Relaxed structures: Rh2CoSb

In Rh2CoSb, every Sb atom was replaced by As or Bi. Each began in the structure of Rh2CoSb, and the atoms and the lattice relaxed within its symmetry.

Rh2CoSb (I4/mmm), spin-polarized, relaxed in PBEsol (VASP):
{"group": "I4/mmm", "cell": {"a": 3.95, "c": 7.27}, "sites": [["Co", "2a", 0, 0, 0], ["Rh", "4d", 0, 0.5, 0.25], ["Sb", "2b", 0, 0, 0.5]]}

Rh2CoSb (I4/mmm), spin-polarized, relaxed in WC (GPAW):
{"group": "I4/mmm", "cell": {"a": 3.966, "c": 7.311}, "sites": [["Co", "2a", 0, 0, 0], ["Rh", "4d", 0, 0.5, 0.25], ["Sb", "2b", 0, 0, 0.5]]}

Rh2CoSb (I4/mmm), spin-polarized, relaxed in HSE06 (our DFT code):
{"group": "I4/mmm", "cell": {"a": 4.094, "c": 6.994}, "sites": [["Co", "2a", 0, 0, 0], ["Rh", "4d", 0, 0.5, 0.25], ["Sb", "2b", 0, 0, 0.5]]}

Rh2CoAs (I4/mmm), spin-polarized, unstable to distortion according to a learned potential, relaxed in r2SCAN (our DFT code):
{"group": "I4/mmm", "cell": {"a": 3.916, "c": 6.924}, "sites": [["As", "2b", 0, 0, 0.5], ["Co", "2a", 0, 0, 0], ["Rh", "4d", 0, 0.5, 0.25]]}

Rh2CoAs (I4/mmm), spin-polarized, unstable to distortion according to a learned potential, relaxed in HSE06 (our DFT code):
{"group": "I4/mmm", "cell": {"a": 3.986, "c": 6.728}, "sites": [["As", "2b", 0, 0, 0.5], ["Co", "2a", 0, 0, 0], ["Rh", "4d", 0, 0.5, 0.25]]}

Rh2CoBi (I4/mmm), spin-polarized, relaxed in WC (GPAW):
{"group": "I4/mmm", "cell": {"a": 4.04, "c": 7.49}, "sites": [["Bi", "2b", 0, 0, 0.5], ["Co", "2a", 0, 0, 0], ["Rh", "4d", 0, 0.5, 0.25]]}

Rh2CoBi (I4/mmm), spin-polarized, relaxed in r2SCAN (our DFT code):
{"group": "I4/mmm", "cell": {"a": 4.11, "c": 7.357}, "sites": [["Bi", "2b", 0, 0, 0.5], ["Co", "2a", 0, 0, 0], ["Rh", "4d", 0, 0.5, 0.25]]}

Rh2CoBi (I4/mmm), spin-polarized, relaxed in HSE06 (our DFT code) (doubtful: it relaxed to a cell whose proportions differ from the given one's by over 8%):
{"group": "I4/mmm", "cell": {"a": 4.185, "c": 7.147}, "sites": [["Bi", "2b", 0, 0, 0.5], ["Co", "2a", 0, 0, 0], ["Rh", "4d", 0, 0.5, 0.25]]}

Rh2CoAs (I4/mmm), held on the lattice of Rh2CoSb, spin-polarized, relaxed in PBEsol (VASP):
{"group": "I4/mmm", "cell": {"a": 3.95, "c": 7.27}, "sites": [["As", "2b", 0, 0, 0.5], ["Co", "2a", 0, 0, 0], ["Rh", "4d", 0, 0.5, 0.25]]}

Rh2CoAs (I4/mmm), held on the lattice of Rh2CoSb, spin-polarized, relaxed in r2SCAN (our DFT code):
{"group": "I4/mmm", "cell": {"a": 4.028, "c": 7.186}, "sites": [["As", "2b", 0, 0, 0.5], ["Co", "2a", 0, 0, 0], ["Rh", "4d", 0, 0.5, 0.25]]}

Rh2CoAs (I4/mmm), held on the lattice of Rh2CoSb, spin-polarized, relaxed in HSE06 (our DFT code):
{"group": "I4/mmm", "cell": {"a": 4.094, "c": 6.994}, "sites": [["As", "2b", 0, 0, 0.5], ["Co", "2a", 0, 0, 0], ["Rh", "4d", 0, 0.5, 0.25]]}
